Relaxed structures: NbVO5

In NbVO5, one V atom in 4 was replaced by Cd or Au. All runs used one cell of 28 atoms, in which the atoms and the lattice relaxed.

Cd substituting for V in NbVO5 (Pnma), 1 in 4, spin-polarized, relaxed in r2SCAN:
28
Lattice="0 5.5954 0 -0.2981 0 7.0348 12.2157 0 -0.5085" pbc="T T T"
O 12.091 2.826 -0.313
O 12.091 5.567 -0.313
V 8.15 4.197 -0.148
O 2.205 1.399 0.649
O 5.571 1.399 0.602
O 7.883 2.829 0.804
O 7.883 5.564 0.804
Nb 0.518 1.399 1.263
Nb 6.862 1.399 1.829
O 10.975 1.399 1.864
O 1.131 2.83 2.757
O 1.131 5.563 2.757
O 6.048 0.027 3.022
O 6.048 2.771 3.022
O 8.516 1.399 3.102
V 10.191 1.399 3.348
O 3.474 4.197 3.459
V 1.618 4.197 3.558
Nb 5.511 4.197 4.052
O 10.661 2.815 4.212
O 10.661 5.578 4.212
O 0.9 4.197 5.123
O 4.135 3.109 5.219
O 4.135 5.284 5.219
O 6.738 4.197 5.501
Nb 11.294 4.197 5.492
O 9.414 4.197 6.284
Cd 3.527 1.399 6.445

Cd substituting for V in NbVO5 (Pnma), 1 in 4, spin-polarized, relaxed in PBEsol:
28
Lattice="0 5.5935 0 -0.2407 0 7.0476 12.2365 0 -0.4089" pbc="T T T"
O 12.108 2.826 -0.238
O 12.108 5.564 -0.238
V 8.146 4.195 -0.05
O 2.206 1.398 0.54
O 5.576 1.398 0.736
O 7.875 2.828 0.893
O 7.875 5.562 0.893
Nb 0.548 1.398 1.225
Nb 6.883 1.398 1.957
O 11.087 1.398 1.989
O 1.219 2.827 2.683
O 1.219 5.563 2.683
O 6.094 0.028 3.141
O 8.572 1.398 3.136
O 6.094 2.768 3.141
V 10.243 1.398 3.446
V 1.659 4.195 3.518
O 3.505 4.195 3.518
Nb 5.552 4.195 4.184
O 10.671 2.811 4.325
O 10.671 5.579 4.325
O 0.869 4.195 5.046
O 4.177 3.092 5.263
O 4.177 5.298 5.263
O 6.788 4.195 5.611
Nb 11.333 4.195 5.596
O 9.477 4.195 6.396
Cd 3.688 1.398 6.5

Cd substituting for V in NbVO5 (Pnma), 1 in 4, spin-polarized, relaxed in r2SCAN+D3(BJ)-ATM:
28
Lattice="0 5.584 0 -0.3183 0 7.0043 12.1642 0 -0.5435" pbc="T T T"
O 12.049 2.819 -0.339
O 12.049 5.557 -0.339
V 8.126 4.188 -0.174
O 5.551 1.396 0.539
O 2.212 1.396 0.69
O 7.865 2.821 0.78
O 7.865 5.555 0.78
Nb 0.514 1.396 1.279
Nb 6.826 1.396 1.781
O 10.887 1.396 1.799
O 1.09 2.82 2.779
O 1.09 5.556 2.779
O 6.001 0.027 2.97
O 6.001 2.765 2.97
O 8.456 1.396 3.087
V 10.134 1.396 3.295
O 3.444 4.188 3.401
V 1.599 4.188 3.561
Nb 5.469 4.188 4
O 10.624 2.812 4.148
O 10.624 5.564 4.148
O 0.919 4.188 5.139
O 4.088 3.102 5.17
O 4.088 5.274 5.17
Nb 11.243 4.188 5.433
O 6.693 4.188 5.452
O 9.364 4.188 6.219
Cd 3.458 1.396 6.389

Au substituting for V in NbVO5 (Pnma), 1 in 4, spin-polarized, relaxed in r2SCAN:
28
Lattice="0 5.6545 0 0.1902 0 6.5989 12.0816 0 0.328" pbc="T T T"
V 7.955 4.241 0.525
Nb 0.789 1.414 0.83
O 5.504 1.414 1.271
O 7.693 2.88 1.484
O 7.693 5.602 1.484
O 1.864 0.01 1.937
O 1.864 2.818 1.937
O 11.292 1.414 2.326
Nb 6.814 1.414 2.532
V 2.108 4.241 2.868
O 8.603 1.414 3.472
O 3.674 4.241 3.609
V 10.288 1.414 3.731
O 6.014 0.075 3.762
O 6.014 2.752 3.762
O 0.956 4.241 4.113
O 10.68 0.014 4.583
O 10.68 2.813 4.583
Nb 5.383 4.241 4.657
Nb 11.516 4.241 5.746
O 7.075 4.241 5.799
O 2.366 1.414 5.979
O 4.468 3.24 6.264
O 4.468 5.242 6.264
O 0.201 2.86 6.476
O 0.201 5.622 6.476
Au 4.131 1.414 6.695
O 9.814 4.241 6.684

Au substituting for V in NbVO5 (Pnma), 1 in 4, spin-polarized, relaxed in PBEsol:
28
Lattice="0 5.6575 0 0.1772 0 6.5994 12.089 0 0.304" pbc="T T T"
V 7.949 4.243 0.508
Nb 0.814 1.414 0.81
O 5.551 1.414 1.225
O 7.708 2.884 1.475
O 7.708 5.602 1.475
O 1.832 0.007 1.96
O 1.832 2.822 1.96
O 11.304 1.414 2.307
Nb 6.846 1.414 2.521
V 2.084 4.243 2.884
O 8.609 1.414 3.44
O 3.666 4.243 3.615
O 6.016 0.073 3.733
V 10.311 1.414 3.699
O 6.016 2.755 3.733
O 0.955 4.243 4.149
O 10.696 0.012 4.555
O 10.696 2.816 4.555
Nb 5.376 4.243 4.623
Nb 11.507 4.243 5.728
O 7.013 4.243 5.808
O 2.367 1.414 6.025
O 4.431 3.249 6.246
O 4.431 5.237 6.246
O 9.773 4.243 6.618
Au 4.172 1.414 6.664
O 12.254 2.862 6.795
O 12.254 5.625 6.795

Au substituting for V in NbVO5 (Pnma), 1 in 4, spin-polarized, relaxed in r2SCAN+D3(BJ)-ATM:
28
Lattice="0 5.7144 0 0.196 0 6.5059 11.942 0 0.3379" pbc="T T T"
V 7.898 4.286 0.579
Nb 0.753 1.429 0.908
O 5.406 1.429 1.213
O 7.592 2.918 1.497
O 7.592 5.653 1.497
O 1.888 0.034 1.861
O 1.888 2.823 1.861
O 11.146 1.429 2.312
Nb 6.646 1.429 2.531
V 2.113 4.286 2.773
O 8.46 1.429 3.491
O 3.613 4.286 3.537
O 5.892 0.088 3.725
O 5.892 2.769 3.725
V 10.12 1.429 3.759
O 0.911 4.286 3.974
O 10.518 0.021 4.583
O 10.518 2.836 4.583
Nb 5.359 4.286 4.695
O 2.351 1.429 5.716
O 7.086 4.286 5.692
Nb 11.432 4.286 5.707
O 4.419 3.271 6.165
O 4.419 5.301 6.165
O 0.301 2.882 6.354
O 0.301 5.689 6.354
Au 4.075 1.429 6.504
O 9.795 4.286 6.729
